Relaxed structures from a DFT study of a Si dangling bond (backed by two Ge and one O) near the interface of HfO2/SiO2 on Si0.75Ge0.25(001) strained to Si

They can include metastable forms and reference structures, such as a clean host or a free molecule. Learned potentials proposed many of the starting structures, and made any amorphous part.

A reaction's end (Ge22H6Hf33O131Si100), relaxed in r2SCAN:
292
Lattice="10.8885 0 0 0 10.8885 0 1.0626 -0.3853 38.1647" pbc="T T T"
O 2.845 2.762 0.081
O 8.309 8.127 0.14
Si 4.05 3.859 0.229
Si 9.476 9.259 0.209
Si 1.59 1.753 0.323
Si 2.014 7.046 0.296
Si 4.099 9.361 0.293
Si 7.198 6.975 0.411
Si 7.492 1.786 0.485
Si 9.136 3.555 0.482
Ge 2.821 0.04 1.519
Si 0.254 8.13 1.497
Si 8.509 0.038 1.638
Si 5.673 2.761 1.613
Si 3.069 5.493 1.65
Ge 8.299 5.375 1.73
Ge 5.591 8.158 1.668
Ge 0.061 2.744 1.768
Si 4.284 1.355 2.931
Ge 1.554 4.198 3.003
Si 9.812 6.776 2.955
Si 1.523 9.515 2.969
Ge 7.024 9.6 2.985
Si 6.916 4.078 3.137
Si 4.332 6.785 3.131
Si 9.762 1.282 3.177
Si 5.609 0.032 4.376
Ge 2.931 2.72 4.357
Si 8.343 2.701 4.432
Si 0.2 5.497 4.437
Ge 8.411 8.145 4.352
Si 2.909 8.19 4.375
Si 5.65 5.451 4.525
Si 0.256 10.83 4.47
Si 1.585 1.355 5.804
Si 6.972 1.356 5.758
Si 4.255 4.086 5.791
Si 9.732 4.085 5.782
Si 1.563 6.843 5.76
Si 7.042 6.818 5.825
Si 4.284 9.538 5.772
Si 9.743 9.506 5.78
Ge 8.354 -0.01 7.138
Si 2.963 0.031 7.169
Si 0.207 2.721 7.161
Ge 5.609 2.704 7.153
Ge 2.904 5.469 7.163
Si 8.408 5.461 7.175
Ge 11.069 8.136 7.178
Si 5.656 8.183 7.167
Si 9.734 1.359 8.528
Ge 6.996 4.109 8.545
Si 4.314 6.808 8.547
Ge 1.568 9.556 8.548
Si 4.289 1.358 8.592
Si 1.54 4.094 8.552
Si 9.721 6.788 8.605
Si 7.006 9.524 8.565
Si 5.688 0.016 9.938
Si 11.034 -0.008 9.915
Si 2.945 2.782 9.906
Si 5.629 5.458 9.949
Si 8.357 8.172 9.948
Ge 8.356 2.689 9.953
Si 11.093 5.436 9.954
Ge 2.961 8.163 9.959
Si 1.549 1.385 11.139
Si 9.698 4.101 11.29
Si 1.559 6.795 11.331
Si 6.981 6.818 11.294
Si 4.37 9.55 11.293
Si 6.998 1.332 11.401
Si 4.306 4.103 11.362
Si 9.692 9.533 11.357
Ge 2.954 0.095 12.515
Ge 11.052 2.647 12.553
Si 2.972 5.522 12.709
Ge 8.33 5.463 12.7
Si 11.093 8.169 12.686
Si 8.332 -0.035 12.804
Si 5.657 2.72 12.768
Ge 5.677 8.179 12.755
Ge 1.558 4.061 13.893
Si 1.641 9.584 13.883
Si 4.283 1.319 14.084
Si 9.763 1.308 14.074
Si 9.739 6.837 14.085
Si 6.979 4.09 14.168
Si 4.231 6.899 14.193
Ge 7.03 9.512 14.356
Si 2.636 2.491 15.24
Si 10.914 5.2 15.241
Si 0.54 0.165 15.307
Si 8.706 2.957 15.33
Si 3.251 8.757 15.363
Si 5.049 10.405 15.409
Si 5.834 5.747 15.455
Si 8.248 7.822 15.633
O 1.565 1.363 15.751
O 9.812 4.09 15.809
O 7.059 6.738 15.895
H 0.794 5.811 16.347
O 3.063 3.293 16.586
O 8.168 2.184 16.668
O 11.18 10.233 16.713
H 5.289 -0.053 16.817
O 2.466 8.637 16.833
O 5.108 5.4 16.875
O 8.894 8.064 17.129
Si 1.267 9.352 17.688
Si 2.589 3.37 18.13
O 6.47 3.543 18.055
Si 7.853 2.708 18.167
O 1.064 3.963 18.239
O 10.027 5.897 18.167
Si 5.308 4.645 18.282
Si 9.78 7.487 18.369
O 11.212 8.239 18.389
O 9.222 3.455 18.661
O 2.68 1.892 18.752
O 3.821 4.211 18.801
Si 10.498 4.477 18.815
O 1.953 10.255 18.843
O 7.443 1.491 19.125
O 5.942 5.572 19.451
Si 2.058 0.747 19.689
O 8.996 7.729 19.797
O 11.444 1.268 20.052
O 6.657 10.065 20.144
Si 7.523 0.54 20.415
O 10.724 4.724 20.386
O 9.118 0.249 20.604
O 2.918 0.56 21.04
Si 6.381 5.183 20.965
Si 10.381 1.026 21.218
O 7.825 4.525 21.237
Si 9.19 7.984 21.391
Hf 5.991 8.794 21.475
O 5.278 4.151 21.595
O 6.377 6.655 21.671
O 10.36 8.947 21.748
O 7.064 1.208 21.805
O 3.244 5.75 21.824
Hf 9.709 4.457 21.992
O 4.139 8.223 22.042
O 10.022 2.41 22.062
O 9.316 6.574 22.244
O 7.85 8.566 22.218
O 2.845 3.133 22.326
O 1.541 7.688 22.313
Si 3.882 4.357 22.351
O 11.036 0.274 22.499
Si 3.005 7.177 22.531
O 5.384 10.271 22.738
Hf 3.139 1.026 22.949
O 11.284 4.808 23.307
Hf 0.685 9.227 23.287
Hf 7.574 6.63 23.495
O 2.577 9.947 23.452
Hf 6.571 0.844 23.695
O 4.895 1.951 23.743
O 1.582 1.807 23.894
O 3.833 4.592 24.009
O 6.462 5.001 23.98
Hf 10.427 1.533 24.12
O 8.852 4.857 24.112
O 8.4 1.975 24.166
O 3.339 7.2 24.206
O 5.872 7.609 24.201
Hf 1.838 3.821 24.333
Hf 4.43 9.187 24.288
O 11.453 7.821 24.822
Hf 10.421 6.025 24.894
O 8.721 7.446 24.949
O 10.627 10.594 24.895
Hf 5.031 5.916 25.144
O 6.212 10.141 25.052
O 3.708 0.33 25.217
Hf 7.494 3.6 25.173
O 10.991 3.067 25.418
O 1.372 5.473 25.627
O 6.572 1.665 25.705
Hf 4.533 2.192 25.879
O 2.708 3.004 26.058
O 5.579 4.005 26.091
Hf 2.147 7.31 26.17
O 3.707 8.766 26.19
O 6.69 6.267 26.484
O 3.751 6.017 26.667
O 8.594 9.762 26.683
O 9.781 5.988 26.769
Hf 6.81 -0.251 26.917
Hf 8.29 7.58 26.944
Hf 10.513 10.412 26.949
O 1.447 0.768 27.009
O 1.273 9.113 27.028
O 7.987 3.751 27.065
Hf 3.012 10.467 27.064
O 9.915 1.445 27.192
Hf 0.93 2.708 27.316
O 4.683 0.885 27.511
O 6.483 8.812 27.719
Hf 6.502 4.911 28.053
O 1.934 6.896 28.229
O 9.966 7.939 28.178
O 7.257 1.127 28.35
O 10.381 3.907 28.36
Hf 8.868 2.489 28.536
O 2.233 3.783 28.475
O 4.896 3.666 28.617
Hf 3.371 5.465 28.651
O 8.016 6.166 28.709
Hf 9.948 5.849 28.91
O 5.214 6.385 29.008
O 2.765 9.714 29.026
O 10.612 10.327 29.033
Hf 0.827 8.505 29.137
Hf 5.588 1.873 29.363
O 0.913 1.862 29.503
O 7.291 3.464 29.561
Hf 5.752 8.326 29.55
O 5.398 10.483 29.821
O 3.718 1.504 30.052
O 11.059 6.933 30.274
O 9.268 1.874 30.432
Hf 2.345 2.965 30.357
O 2.885 5.11 30.535
O 7.371 8.202 30.525
Hf 10.893 0.484 30.74
Hf 3.592 10.359 30.682
O 9.529 4.66 30.895
O 0.915 9.356 31.045
O 4.392 8.471 31.054
O 5.846 2.495 31.396
Hf 7.92 3.24 31.551
O 1.942 0.849 31.753
O 1.044 3.681 31.814
Si 10.567 4.499 32.115
Si 7.7 8.401 32.094
O 3.495 3.379 32.219
O 7.063 4.925 32.224
Hf 11.155 7.865 32.301
O 9.874 0.085 32.43
O 2.383 7.212 32.421
O 9.161 7.841 32.36
O 7.452 9.949 32.466
Hf 2.507 5.183 32.612
Si 4.823 2.599 32.668
O 7.803 1.705 32.793
O 11.224 5.81 32.779
O 6.487 7.586 32.908
O 3.196 9.836 32.874
O 4.25 1.117 33.042
Si 8.402 0.241 33.073
Si 2.736 0.478 33.15
O 4.709 5.938 33.082
Hf 4.045 7.951 33.126
O 9.739 3.588 33.217
Si 6.358 5.933 33.238
O 5.428 3.329 33.997
O 11.185 8.714 34.095
O 1.895 0.819 34.448
O 2.417 5.161 34.576
O 8.264 0.061 34.699
O 7.163 5.832 34.655
Si 9.967 3.444 34.877
O 3.41 7.557 34.971
O 11.497 2.916 35.209
O 8.797 2.496 35.44
O 9.611 4.916 35.421
O 9.24 7.466 35.398
O 3.48 2.55 35.48
Si 5.105 2.805 35.525
Si 10.743 8.124 35.522
O 6.191 1.577 35.644
Si 1.942 1.991 35.578
Si 8.461 6.062 35.616
Si 2.42 6.411 35.599
Si 7.797 1.241 35.695
O 11.805 6.957 35.879
H 3.136 9.529 36.235
H 2.615 10.037 36.379
O 5.442 3.786 36.787
O 10.796 9.196 36.775
O 1.828 1.313 37.045
O 2.831 5.845 37.071
O 7.85 5.979 37.118
O 5.889 9.533 37.104
O 8.065 0.73 37.209
H 6.641 10.13 37.222
H 10.7 3.609 37.332
O 4.076 7.865 37.979

A reaction's end (Ge22H6Hf33O131Si100), relaxed in HSE06:
292
Lattice="10.8885 0 0 0 10.8885 0 1.0626 -0.3853 38.1647" pbc="T T T"
O 2.834 2.745 0.113
Si 4.036 3.843 0.239
O 8.295 8.131 0.161
Si 9.468 9.255 0.218
Si 1.58 1.737 0.344
Si 1.97 7.04 0.306
Si 4.035 9.363 0.325
Si 7.191 6.974 0.414
Si 7.491 1.796 0.521
Si 9.123 3.56 0.518
Si 0.229 8.125 1.521
Ge 2.803 0.05 1.569
Si 8.506 0.038 1.649
Si 5.661 2.764 1.632
Si 3.054 5.493 1.645
Ge 5.577 8.166 1.653
Ge 0.052 2.742 1.783
Ge 8.284 5.382 1.753
Si 4.282 1.363 2.956
Ge 1.544 4.203 3.008
Si 9.794 6.779 2.977
Si 1.499 9.507 2.991
Ge 7.007 9.608 2.984
Si 4.314 6.789 3.124
Si 9.751 1.279 3.19
Si 6.897 4.082 3.153
Si 5.598 0.032 4.387
Ge 2.916 2.726 4.367
Si 8.332 2.704 4.435
Si 0.186 5.496 4.445
Ge 8.387 8.149 4.359
Si 2.897 8.188 4.381
Si 5.633 5.463 4.529
Si 0.242 10.833 4.486
Si 1.573 1.358 5.814
Si 6.961 1.36 5.76
Si 4.241 4.095 5.794
Si 9.719 4.085 5.787
Si 1.55 6.844 5.762
Si 7.026 6.821 5.834
Si 4.271 9.538 5.777
Si 9.725 9.509 5.785
Ge 8.341 -0.004 7.142
Si 2.953 0.034 7.171
Ge 5.597 2.709 7.151
Si 11.083 2.724 7.165
Ge 2.889 5.473 7.167
Si 8.396 5.463 7.175
Ge 11.054 8.138 7.177
Si 5.642 8.186 7.172
Si 9.723 1.362 8.529
Ge 6.985 4.112 8.544
Si 4.303 6.811 8.548
Ge 1.556 9.56 8.546
Si 4.278 1.361 8.592
Si 1.526 4.096 8.553
Si 9.708 6.788 8.604
Si 6.993 9.527 8.566
Si 5.677 0.02 9.935
Si 11.021 -0.006 9.911
Si 2.933 2.786 9.901
Si 5.616 5.461 9.944
Si 8.346 8.176 9.943
Ge 8.344 2.691 9.952
Si 11.081 5.438 9.952
Ge 2.95 8.168 9.958
Si 1.537 1.388 11.128
Si 9.688 4.106 11.285
Si 1.547 6.798 11.327
Si 6.969 6.822 11.283
Si 9.681 9.536 11.35
Si 4.361 9.554 11.289
Si 6.986 1.333 11.398
Si 4.294 4.106 11.355
Ge 2.944 0.101 12.504
Ge 11.041 2.648 12.543
Si 2.967 5.53 12.7
Ge 8.317 5.469 12.688
Ge 5.671 8.181 12.749
Si 11.081 8.172 12.676
Si 8.323 -0.035 12.795
Si 5.644 2.724 12.758
Ge 1.552 4.066 13.876
Si 1.632 9.585 13.868
Si 4.272 1.323 14.072
Si 9.752 1.307 14.062
Si 9.727 6.843 14.071
Si 6.967 4.095 14.152
Si 4.226 6.902 14.187
Ge 7.023 9.512 14.347
Si 2.626 2.495 15.226
Si 10.898 5.201 15.218
Si 0.534 0.167 15.29
Si 8.691 2.958 15.31
Si 3.246 8.762 15.343
Si 5.831 5.748 15.448
Si 5.04 10.407 15.388
Si 8.242 7.823 15.627
O 1.552 1.368 15.719
O 9.793 4.093 15.77
O 7.054 6.741 15.876
H 0.768 5.805 16.332
O 8.156 2.193 16.65
O 3.044 3.291 16.574
O 11.184 10.24 16.696
H 5.278 -0.054 16.796
O 2.467 8.649 16.814
O 5.12 5.392 16.869
O 8.892 8.059 17.12
Si 1.27 9.361 17.67
Si 2.581 3.374 18.118
O 6.465 3.533 18.056
Si 7.855 2.708 18.153
O 1.062 3.977 18.234
O 10.038 5.908 18.166
Si 5.309 4.638 18.276
Si 9.786 7.494 18.36
O 11.214 8.249 18.365
O 9.219 3.469 18.629
O 2.662 1.899 18.742
O 3.82 4.208 18.78
Si 10.496 4.484 18.808
O 1.955 10.262 18.825
O 7.465 1.488 19.111
O 5.939 5.559 19.45
Si 2.053 0.749 19.678
O 9.014 7.741 19.791
O 11.438 1.254 20.046
O 6.66 10.068 20.129
Si 7.525 0.54 20.404
O 10.706 4.709 20.38
O 9.116 0.248 20.609
O 2.915 0.571 21.023
Si 6.373 5.18 20.967
Si 10.38 1.02 21.218
O 7.813 4.524 21.246
Si 9.191 7.979 21.388
Hf 5.992 8.791 21.455
O 5.267 4.158 21.599
O 6.369 6.653 21.665
O 7.059 1.207 21.789
O 3.239 5.756 21.832
O 10.352 8.936 21.774
Hf 9.701 4.454 21.994
O 4.149 8.223 22.041
O 10.024 2.404 22.06
O 9.307 6.566 22.231
O 7.844 8.552 22.201
O 2.842 3.144 22.332
O 1.554 7.704 22.309
Si 3.876 4.366 22.359
O 11.037 0.271 22.496
Si 3.012 7.186 22.533
O 5.409 10.253 22.732
Hf 3.126 1.032 22.935
O 11.267 4.799 23.313
Hf 0.693 9.23 23.291
O 2.589 9.954 23.442
Hf 7.569 6.63 23.491
Hf 6.571 0.846 23.68
O 4.882 1.932 23.728
O 1.577 1.815 23.883
O 3.832 4.596 24.013
O 6.464 5.004 23.992
Hf 10.428 1.54 24.114
O 8.846 4.859 24.109
O 8.397 1.981 24.162
O 3.344 7.206 24.203
O 5.874 7.601 24.212
Hf 1.833 3.826 24.341
Hf 4.44 9.189 24.284
O 11.452 7.82 24.819
Hf 10.415 6.025 24.897
O 10.629 10.605 24.891
O 8.717 7.43 24.952
O 6.218 10.152 25.046
O 3.709 0.326 25.222
Hf 7.488 3.603 25.182
Hf 5.036 5.911 25.157
O 10.997 3.06 25.422
O 1.369 5.479 25.617
O 6.565 1.674 25.683
Hf 4.528 2.186 25.862
O 2.705 3.002 26.055
O 5.573 4.001 26.096
Hf 2.153 7.31 26.167
O 3.701 8.77 26.177
O 6.691 6.261 26.503
O 3.752 6.022 26.672
O 8.602 9.749 26.689
O 9.777 5.987 26.773
Hf 6.822 -0.254 26.91
Hf 10.522 10.421 26.944
O 1.452 0.765 27.016
Hf 8.296 7.568 26.954
O 1.276 9.115 27.024
O 7.972 3.75 27.078
Hf 3.017 10.464 27.067
O 9.917 1.448 27.195
Hf 0.935 2.705 27.329
O 4.678 0.901 27.505
O 6.472 8.829 27.722
Hf 6.505 4.92 28.079
O 1.943 6.896 28.216
O 9.973 7.918 28.187
O 7.248 1.13 28.339
O 10.375 3.906 28.365
Hf 8.861 2.49 28.53
O 2.233 3.789 28.483
O 4.901 3.689 28.65
Hf 3.383 5.468 28.659
O 8.025 6.164 28.725
Hf 9.962 5.851 28.919
O 5.218 6.414 29.027
O 2.796 9.681 29.02
O 10.621 10.319 29.017
Hf 0.838 8.5 29.123
Hf 5.578 1.861 29.364
O 0.912 1.868 29.5
O 7.292 3.448 29.577
Hf 5.769 8.365 29.572
O 5.384 10.498 29.814
O 3.707 1.501 30.058
O 11.101 6.925 30.265
O 9.262 1.848 30.421
Hf 2.344 2.975 30.369
O 2.885 5.115 30.536
O 7.45 8.343 30.457
Hf 10.887 0.483 30.721
Hf 3.576 10.358 30.691
O 9.537 4.639 30.928
O 0.94 9.371 31.014
O 4.462 8.525 31.128
O 5.859 2.43 31.41
Hf 7.934 3.197 31.555
O 1.897 0.897 31.752
O 1.068 3.696 31.827
Si 7.79 8.379 32.031
Si 10.589 4.501 32.136
O 3.533 3.404 32.203
O 7.04 4.829 32.266
O 9.252 7.844 32.274
Hf 11.244 7.875 32.3
O 9.893 0.06 32.435
O 2.416 7.229 32.451
Hf 2.538 5.219 32.618
O 7.488 9.879 32.583
Si 4.817 2.567 32.662
O 7.832 1.663 32.8
O 11.25 5.818 32.778
O 6.616 7.491 32.765
O 3.075 9.831 32.816
O 4.202 1.096 33.016
Si 8.443 0.216 33.103
Si 2.682 0.472 33.134
O 4.743 5.995 33.146
O 9.783 3.582 33.245
Si 6.391 5.916 33.227
Hf 4.098 8.017 33.218
O 5.414 3.261 34.013
O 11.178 8.699 34.11
H 6.273 9.663 34.162
O 1.882 0.787 34.464
O 5.417 9.325 34.473
O 2.419 5.157 34.584
O 8.254 0.047 34.733
O 7.175 5.841 34.658
Si 9.98 3.431 34.9
O 3.34 7.581 35.018
O 11.497 2.881 35.266
O 8.792 2.489 35.426
O 9.609 4.899 35.447
O 9.226 7.462 35.407
H 5.383 9.352 35.437
O 3.476 2.497 35.509
Si 5.097 2.757 35.54
Si 10.735 8.106 35.529
Si 1.938 1.942 35.604
Si 8.465 6.05 35.623
Si 2.386 6.401 35.608
Si 7.807 1.238 35.732
O 6.191 1.534 35.677
O 11.762 6.915 35.89
O 5.431 3.744 36.798
O 10.806 9.17 36.789
O 1.85 1.236 37.06
O 2.792 5.84 37.086
O 7.845 5.983 37.123
O 8.112 0.772 37.237
H 5.744 9.554 37.267
H 10.671 3.606 37.361
O 3.994 7.888 37.991

A reaction's end (Ge22H6Hf33O131Si100), relaxed in HSE06:
292
Lattice="10.8885 0 0 0 10.8885 0 1.0626 -0.3853 38.1647" pbc="T T T"
H 5.73 10.864 -0.003
O 2.834 2.73 0.104
O 8.258 8.151 0.145
Si 3.936 9.308 0.233
Si 9.445 9.257 0.233
Si 1.574 1.731 0.34
Si 4.027 3.835 0.252
Si 1.857 6.94 0.37
Si 7.181 6.97 0.404
Si 7.529 1.837 0.513
Si 9.143 3.593 0.525
H 5.533 0.023 0.719
Ge 2.783 0.023 1.538
Si 5.663 2.758 1.627
Si 0.153 8.084 1.56
Ge 5.514 8.142 1.59
Si 8.483 0.043 1.655
Si 3.018 5.441 1.681
Ge 10.934 2.728 1.787
Ge 8.263 5.389 1.766
Si 4.257 1.348 2.938
Ge 6.958 9.58 2.949
Ge 1.517 4.167 3.044
Si 9.741 6.767 3.025
Si 1.475 9.489 2.975
Si 4.29 6.78 3.11
Si 9.736 1.269 3.194
Si 6.877 4.076 3.154
Si 5.573 0.014 4.37
Ge 2.901 2.696 4.38
Si 8.314 2.696 4.435
Ge 8.332 8.149 4.37
Si 2.874 8.177 4.371
Si 0.159 5.48 4.463
Si 5.606 5.456 4.523
Si 0.226 10.813 4.48
Si 6.938 1.343 5.748
Si 1.552 1.334 5.819
Si 4.222 4.082 5.792
Si 9.695 4.07 5.798
Si 1.532 6.834 5.761
Si 6.99 6.809 5.843
Si 4.247 9.526 5.77
Si 9.696 9.501 5.78
Ge 8.319 -0.011 7.14
Ge 5.58 2.695 7.145
Si 2.934 0.016 7.174
Si 11.064 2.708 7.167
Ge 2.87 5.461 7.166
Si 8.371 5.454 7.179
Ge 11.029 8.128 7.171
Si 5.613 8.178 7.175
Si 9.702 1.351 8.531
Ge 6.963 4.098 8.544
Ge 1.533 9.545 8.545
Si 4.26 1.351 8.589
Si 1.508 4.084 8.552
Si 4.279 6.8 8.55
Si 9.688 6.779 8.603
Si 6.973 9.518 8.563
Si 5.659 0.012 9.934
Si 11.002 -0.016 9.91
Si 2.917 2.776 9.9
Si 5.597 5.451 9.943
Si 8.328 8.168 9.941
Ge 8.326 2.682 9.953
Si 11.064 5.429 9.95
Ge 2.927 8.157 9.959
Si 1.52 1.378 11.125
Si 9.672 4.098 11.284
Si 1.529 6.788 11.329
Si 6.951 6.813 11.281
Si 4.343 9.545 11.287
Si 9.663 9.527 11.349
Si 6.969 1.325 11.398
Si 4.277 4.097 11.355
Ge 2.928 0.093 12.502
Ge 11.027 2.641 12.541
Si 2.952 5.522 12.7
Ge 8.302 5.463 12.686
Ge 5.655 8.174 12.746
Si 11.065 8.166 12.676
Si 8.309 -0.041 12.795
Si 5.629 2.717 12.757
Ge 1.538 4.058 13.875
Si 1.617 9.579 13.869
Si 4.258 1.315 14.069
Si 9.74 1.3 14.062
Si 9.712 6.836 14.069
Si 6.954 4.088 14.15
Si 4.213 6.895 14.186
Ge 7.01 9.504 14.345
Si 2.616 2.489 15.224
Si 10.885 5.196 15.215
Si 0.524 0.164 15.291
Si 8.68 2.954 15.308
Si 3.235 8.757 15.34
Si 5.822 5.744 15.445
Si 5.028 10.401 15.385
Si 8.231 7.818 15.626
O 1.542 1.365 15.724
O 9.781 4.089 15.772
O 7.044 6.736 15.88
H 0.755 5.801 16.328
O 3.043 3.287 16.57
O 8.148 2.191 16.652
O 11.177 10.24 16.701
H 5.263 -0.06 16.794
O 2.461 8.647 16.815
O 5.113 5.387 16.869
O 8.884 8.055 17.12
Si 1.266 9.36 17.67
Si 2.581 3.372 18.114
O 6.465 3.535 18.066
Si 7.854 2.71 18.154
O 1.062 3.976 18.23
O 10.034 5.908 18.169
Si 5.307 4.639 18.276
Si 9.782 7.495 18.358
O 11.21 8.248 18.367
O 9.22 3.467 18.631
O 2.663 1.897 18.74
O 3.818 4.205 18.781
Si 10.497 4.483 18.803
O 1.952 10.26 18.828
O 7.467 1.491 19.116
O 5.936 5.564 19.449
Si 2.053 0.749 19.675
O 9.016 7.745 19.793
O 11.441 1.256 20.049
O 6.662 10.074 20.136
Si 7.528 0.545 20.408
O 10.713 4.709 20.376
O 9.119 0.251 20.615
O 2.918 0.575 21.023
Si 6.38 5.187 20.962
Si 10.384 1.024 21.22
O 7.821 4.534 21.244
Si 9.199 7.984 21.387
Hf 5.999 8.794 21.459
O 5.277 4.164 21.599
O 6.377 6.658 21.663
O 7.064 1.213 21.795
O 3.248 5.765 21.835
O 10.361 8.941 21.777
Hf 9.71 4.458 21.988
O 4.155 8.232 22.044
O 10.031 2.409 22.062
O 9.319 6.571 22.232
O 7.853 8.555 22.204
O 2.855 3.152 22.333
O 1.561 7.709 22.317
Si 3.887 4.374 22.358
O 11.04 0.276 22.5
Si 3.02 7.194 22.537
O 5.416 10.259 22.74
Hf 3.139 1.038 22.93
O 11.278 4.803 23.31
Hf 0.703 9.239 23.293
O 2.599 9.964 23.447
Hf 7.579 6.635 23.487
Hf 6.582 0.849 23.685
O 4.893 1.936 23.736
O 1.589 1.82 23.88
O 3.843 4.605 24.012
O 6.472 5.01 23.988
Hf 10.441 1.545 24.115
O 8.856 4.866 24.109
O 8.41 1.984 24.165
O 3.353 7.216 24.209
O 5.883 7.609 24.207
Hf 1.846 3.831 24.336
Hf 4.448 9.198 24.291
O 11.466 7.834 24.825
Hf 10.429 6.036 24.887
O 8.732 7.442 24.942
O 10.649 10.615 24.9
O 6.228 10.156 25.056
O 3.721 0.329 25.235
Hf 7.502 3.61 25.176
Hf 5.045 5.92 25.153
O 11.013 3.064 25.422
O 1.381 5.488 25.613
O 6.578 1.679 25.688
Hf 4.542 2.188 25.868
O 2.719 3.009 26.053
O 5.589 4.009 26.097
Hf 2.161 7.319 26.172
O 3.716 8.774 26.19
O 6.705 6.271 26.49
O 3.759 6.029 26.671
O 8.62 9.769 26.683
O 9.797 6.003 26.765
Hf 6.837 -0.241 26.915
Hf 8.312 7.581 26.943
O 1.471 0.773 27.024
O 1.293 9.123 27.038
Hf 10.539 10.428 26.953
O 7.994 3.757 27.07
Hf 3.032 10.47 27.078
O 9.944 1.456 27.207
Hf 0.952 2.713 27.322
O 4.703 0.902 27.513
O 6.516 8.827 27.726
Hf 6.522 4.923 28.059
O 1.948 6.901 28.229
O 9.988 7.938 28.183
O 7.273 1.142 28.344
O 10.4 3.917 28.355
Hf 8.886 2.503 28.536
O 2.256 3.794 28.482
O 4.92 3.686 28.639
Hf 3.392 5.477 28.654
O 8.039 6.176 28.704
Hf 9.972 5.862 28.908
O 5.231 6.405 29.006
O 2.791 9.712 29.041
O 10.639 10.33 29.035
Hf 0.846 8.512 29.141
Hf 5.611 1.886 29.366
O 0.947 1.872 29.52
O 7.312 3.467 29.568
Hf 5.787 8.339 29.556
O 5.419 10.483 29.816
O 3.748 1.507 30.062
O 11.08 6.942 30.277
O 9.292 1.881 30.424
Hf 2.381 2.977 30.359
O 2.916 5.12 30.541
O 7.4 8.219 30.537
Hf 10.915 0.491 30.741
Hf 3.625 10.367 30.691
O 9.564 4.663 30.895
O 0.926 9.358 31.049
O 4.435 8.482 31.072
O 5.87 2.504 31.408
Hf 7.95 3.244 31.555
O 1.97 0.837 31.764
O 1.084 3.694 31.811
Si 10.606 4.507 32.107
Si 7.736 8.413 32.102
O 3.526 3.389 32.224
O 7.098 4.928 32.236
Hf 11.18 7.875 32.314
O 9.9 0.099 32.429
O 9.193 7.848 32.362
O 2.422 7.224 32.457
O 7.488 9.955 32.484
Hf 2.537 5.189 32.618
Si 4.847 2.602 32.679
O 7.833 1.706 32.778
O 11.268 5.816 32.767
O 6.529 7.594 32.916
O 3.242 9.837 32.877
O 4.27 1.121 33.04
Si 8.434 0.252 33.082
O 4.761 5.955 33.097
Hf 4.091 7.951 33.124
Si 2.766 0.471 33.156
O 9.794 3.595 33.208
Si 6.409 5.943 33.247
O 5.44 3.311 34.02
O 11.197 8.735 34.103
O 1.933 0.779 34.465
O 2.488 5.22 34.576
O 8.299 0.083 34.703
O 7.223 5.846 34.654
Si 10.013 3.445 34.867
O 3.522 7.6 35.039
O 11.532 2.889 35.216
O 8.804 2.535 35.376
O 9.68 4.922 35.41
O 9.297 7.458 35.418
O 3.501 2.515 35.495
Si 5.125 2.783 35.549
Si 10.785 8.145 35.538
Si 1.966 1.95 35.594
Si 8.522 6.054 35.618
Si 2.492 6.445 35.623
Si 7.843 1.265 35.702
O 6.234 1.582 35.677
O 11.886 7.014 35.87
H 4.871 8.781 36.26
O 5.426 3.767 36.816
O 10.822 9.187 36.811
O 5.436 9.297 36.854
O 1.847 1.259 37.05
O 2.811 5.805 37.088
O 7.898 5.945 37.109
O 8.227 0.841 37.198
H 10.692 3.636 37.364
O 3.805 7.855 38.151
